Relaxed structures: In0.0625Ga0.9375As0.6875P0.3125/AlAs0.375P0.625 on GaAs(001)

Each layer is strained to the substrate's lattice, and an alloy is one quasirandom cell.

A superlattice of the two layers (Al24As26Ga22In2P22), relaxed in r2SCAN:
96
Lattice="7.9917 0 0 0 7.9917 0 0 0 32.9889" pbc="T T T"
Ga 7.987 4.047 0.711
In 0.03 7.945 0.733
Ga 3.996 3.999 0.768
Ga 3.955 7.988 0.806
As 1.978 4.013 2.163
As 6.011 4.015 2.158
P 2.064 7.979 2.224
As 5.922 7.98 2.231
Ga 1.96 1.96 3.538
Ga 6.039 2.014 3.562
Ga 2.009 6.036 3.586
Ga 5.986 5.984 3.613
P 0.002 1.984 4.907
As 3.998 1.999 4.909
P 0 6.01 4.909
P 3.997 6.001 4.923
Ga 0.004 3.999 6.21
Ga 3.991 4.043 6.239
Ga 4.039 7.952 6.288
Ga 7.947 7.99 6.256
As 2.005 4.003 7.624
As 5.986 4.003 7.627
As 1.992 7.987 7.643
P 5.998 7.986 7.643
Ga 2.014 2.009 9.028
Ga 5.975 1.958 9.001
Ga 2.006 5.985 9.039
Ga 5.984 6.035 9.01
As 7.989 2.068 10.383
As 7.989 5.925 10.388
As 3.994 1.978 10.466
As 3.995 6.014 10.467
Ga 3.946 0.001 11.93
Ga 4.001 3.996 11.861
Ga 7.987 4 11.854
In 0.052 7.989 11.923
As 1.996 4 13.279
As 5.998 4.001 13.277
P 2.091 7.988 13.396
As 5.908 7.988 13.366
Ga 1.988 1.98 14.697
Ga 6.016 2.016 14.708
Ga 2.021 6.012 14.719
Ga 5.984 5.978 14.728
P 7.99 1.995 16.033
P 7.99 5.996 16.028
As 4.007 2.016 16.101
P 4.01 5.978 16.069
Al 7.96 3.999 17.345
Al 7.951 7.988 17.35
Al 4.037 4.054 17.444
Al 4.046 7.936 17.416
P 6.026 4.012 18.749
As 1.982 7.974 18.743
P 6.019 7.975 18.749
As 1.974 4.013 18.758
Al 1.994 1.994 20.127
Al 6.004 1.998 20.053
Al 6.05 5.993 20.101
Al 1.945 5.997 20.176
As 4.016 1.997 21.497
As 7.977 1.996 21.506
As 4.014 5.992 21.495
P 7.976 5.994 21.509
Al 4.002 3.998 22.91
Al 7.986 4.041 22.87
Al 7.986 7.944 22.867
Al 4.003 7.988 22.908
P 1.983 4.008 24.208
P 6.009 4.008 24.205
P 1.982 7.977 24.203
P 6.01 7.977 24.199
Al 1.945 1.994 25.508
Al 6.043 1.993 25.486
Al 1.99 5.995 25.549
Al 6 5.996 25.528
As 4.008 1.987 26.847
P 4.01 6.002 26.843
P 7.975 1.994 26.866
P 7.976 5.994 26.865
Al 4.045 4.043 28.183
Al 7.942 3.997 28.182
Al 4.039 7.941 28.222
Al 7.945 7.987 28.188
As 2.007 4.008 29.527
P 5.983 4.007 29.552
As 1.985 7.974 29.57
P 6.002 7.975 29.577
Al 2.014 2.015 30.927
Al 5.97 2.005 30.872
Al 6.018 5.98 30.915
Al 1.964 5.97 30.97
P 7.978 5.902 32.247
As 7.978 2.087 32.252
As 3.999 6.002 32.346
As 4 1.988 32.351
